Relaxed surfaces of NdNiAl (Pnma)

Miller indices refer to the conventional cell with roughly a = 6.9 Å, b = 4.4 Å, c = 7.6 Å. A slab's termination, or an adsorbate's site, needn't be the most stable one. Unless it was free, the lattice is the bulk crystal's, which may come from another functional.

A (101) slab with H added as an adsorbate (Al16HNd16Ni16), relaxed in RPBE with the first 30 atoms held:
49
Lattice="8.785 0 0 0 10.516 0 0 0 24.5998" pbc="T T F"
Nd 3.294 2.325 6.59
Nd 7.687 2.325 6.59
Nd 1.098 7.9 6.864
Nd 5.491 7.9 6.864
Ni 1.098 0.213 6.972
Ni 5.491 0.213 6.972
Al 3.294 5.522 7.471
Al 7.687 5.522 7.471
Ni 1.098 4.088 7.883
Ni 5.491 4.088 7.883
Al 3.294 10.037 7.949
Al 7.687 10.037 7.949
Ni 3.294 7.574 8.835
Ni 7.687 7.574 8.835
Al 1.098 1.656 8.874
Al 5.491 1.656 8.874
Al 1.098 6.121 9.45
Al 5.491 6.121 9.45
Nd 3.294 3.754 9.933
Nd 7.687 3.754 9.933
Ni 3.294 0.885 10.129
Ni 7.687 0.885 10.129
Nd 1.098 9.378 10.285
Nd 5.491 9.378 10.285
Nd 3.294 6.979 11.814
Nd 7.687 6.979 11.814
Ni 1.098 4.956 11.971
Ni 5.491 4.956 11.971
Nd 1.098 2.087 12.167
Nd 5.491 2.087 12.167
Al 3.294 10.232 12.65
Al 7.687 10.225 12.653
Al 3.294 4.175 13.241
Al 7.687 4.216 13.219
Ni 1.103 8.792 13.255
Ni 5.486 8.792 13.255
Al 1.08 6.33 14.131
Al 5.509 6.33 14.131
Ni 3.294 1.736 14.194
Ni 7.687 1.754 14.185
Al 1.092 0.321 14.626
Al 5.496 0.321 14.626
Ni 3.294 5.617 15.118
Ni 7.687 5.592 15.229
Nd 3.294 8.437 15.227
Nd 7.687 8.436 15.247
Nd 1.015 3.566 15.55
Nd 5.574 3.566 15.55
H 7.687 4.636 16.545

A (101) slab with H added as an adsorbate (Al16HNd16Ni16), relaxed in RPBE with the first 30 atoms held:
49
Lattice="8.785 0 0 0 10.516 0 0 0 24.5998" pbc="T T F"
Nd 3.294 2.325 6.59
Nd 7.687 2.325 6.59
Nd 1.098 7.9 6.864
Nd 5.491 7.9 6.864
Ni 1.098 0.213 6.972
Ni 5.491 0.213 6.972
Al 3.294 5.522 7.471
Al 7.687 5.522 7.471
Ni 1.098 4.088 7.883
Ni 5.491 4.088 7.883
Al 3.294 10.037 7.949
Al 7.687 10.037 7.949
Ni 3.294 7.574 8.835
Ni 7.687 7.574 8.835
Al 1.098 1.656 8.874
Al 5.491 1.656 8.874
Al 1.098 6.121 9.45
Al 5.491 6.121 9.45
Nd 3.294 3.754 9.933
Nd 7.687 3.754 9.933
Ni 3.294 0.885 10.129
Ni 7.687 0.885 10.129
Nd 1.098 9.378 10.285
Nd 5.491 9.378 10.285
Nd 3.294 6.979 11.814
Nd 7.687 6.979 11.814
Ni 1.098 4.956 11.971
Ni 5.491 4.956 11.971
Nd 1.098 2.087 12.167
Nd 5.491 2.087 12.167
Al 7.687 10.244 12.636
Al 3.294 10.292 12.668
Al 3.294 4.174 13.214
Al 7.687 4.172 13.269
Ni 1.099 8.765 13.258
Ni 5.49 8.765 13.258
Ni 7.687 1.752 14.242
Al 1.096 6.301 14.156
Al 5.493 6.301 14.156
Ni 3.294 1.655 14.45
Al 1.044 0.292 14.614
Al 5.545 0.292 14.614
Ni 3.294 5.67 15.09
Ni 7.687 5.657 15.141
Nd 7.687 8.441 15.235
Nd 3.294 8.502 15.234
Nd 1.193 3.45 15.534
Nd 5.396 3.45 15.534
H 3.294 2.21 15.99

A (101) slab with O added as an adsorbate (Al16Nd16Ni16O), relaxed in RPBE with the first 30 atoms held:
49
Lattice="8.785 0 0 0 10.516 0 0 0 24.5998" pbc="T T F"
Nd 3.294 2.325 6.59
Nd 7.687 2.325 6.59
Nd 1.098 7.9 6.864
Nd 5.491 7.9 6.864
Ni 1.098 0.213 6.972
Ni 5.491 0.213 6.972
Al 3.294 5.522 7.471
Al 7.687 5.522 7.471
Ni 1.098 4.088 7.883
Ni 5.491 4.088 7.883
Al 3.294 10.037 7.949
Al 7.687 10.037 7.949
Ni 3.294 7.574 8.835
Ni 7.687 7.574 8.835
Al 1.098 1.656 8.874
Al 5.491 1.656 8.874
Al 1.098 6.121 9.45
Al 5.491 6.121 9.45
Nd 3.294 3.754 9.933
Nd 7.687 3.754 9.933
Ni 3.294 0.885 10.129
Ni 7.687 0.885 10.129
Nd 1.098 9.378 10.285
Nd 5.491 9.378 10.285
Nd 3.294 6.979 11.814
Nd 7.687 6.979 11.814
Ni 1.098 4.956 11.971
Ni 5.491 4.956 11.971
Nd 1.098 2.087 12.167
Nd 5.491 2.087 12.167
Al 3.294 10.217 12.621
Al 7.687 10.202 12.603
Al 7.687 4.219 13.208
Ni 1.112 8.766 13.229
Ni 5.476 8.766 13.229
Al 3.294 4.167 13.294
Ni 7.687 1.669 14.13
Al 1.076 6.284 14.137
Al 5.512 6.284 14.136
Ni 3.294 1.675 14.151
Al 1.108 0.292 14.592
Al 5.481 0.292 14.592
Ni 3.294 5.622 15.147
Ni 7.687 5.662 15.197
Nd 3.294 8.424 15.209
Nd 7.687 8.48 15.213
Nd 0.848 3.505 15.701
Nd 5.741 3.505 15.701
O 7.687 4.219 16.551

A (101) slab with O added as an adsorbate (Al16Nd16Ni16O), relaxed in RPBE with the first 30 atoms held:
49
Lattice="8.785 0 0 0 10.516 0 0 0 24.5998" pbc="T T F"
Nd 3.294 2.325 6.59
Nd 7.687 2.325 6.59
Nd 1.098 7.9 6.864
Nd 5.491 7.9 6.864
Ni 1.098 0.213 6.972
Ni 5.491 0.213 6.972
Al 3.294 5.522 7.471
Al 7.687 5.522 7.471
Ni 1.098 4.088 7.883
Ni 5.491 4.088 7.883
Al 3.294 10.037 7.949
Al 7.687 10.037 7.949
Ni 3.294 7.574 8.835
Ni 7.687 7.574 8.835
Al 1.098 1.656 8.874
Al 5.491 1.656 8.874
Al 1.098 6.121 9.45
Al 5.491 6.121 9.45
Nd 3.294 3.754 9.933
Nd 7.687 3.754 9.933
Ni 3.294 0.885 10.129
Ni 7.687 0.885 10.129
Nd 1.098 9.378 10.285
Nd 5.491 9.378 10.285
Nd 3.294 6.979 11.814
Nd 7.687 6.979 11.814
Ni 1.098 4.956 11.971
Ni 5.491 4.956 11.971
Nd 1.098 2.087 12.167
Nd 5.491 2.087 12.167
Al 3.307 10.241 12.649
Al 7.674 10.241 12.649
Ni 1.098 8.833 13.077
Al 3.291 4.191 13.204
Al 7.691 4.191 13.204
Ni 5.491 8.799 13.236
Al 1.098 6.355 14.066
Ni 3.294 1.77 14.203
Ni 7.687 1.77 14.203
Al 5.491 6.403 14.155
Al 5.49 0.298 14.609
Al 1.098 0.44 14.688
Ni 3.286 5.684 15.079
Ni 7.695 5.684 15.079
Nd 3.137 8.546 15.317
Nd 7.844 8.546 15.317
Nd 1.098 3.65 15.491
Nd 5.49 3.558 15.462
O 1.098 9.583 15.882
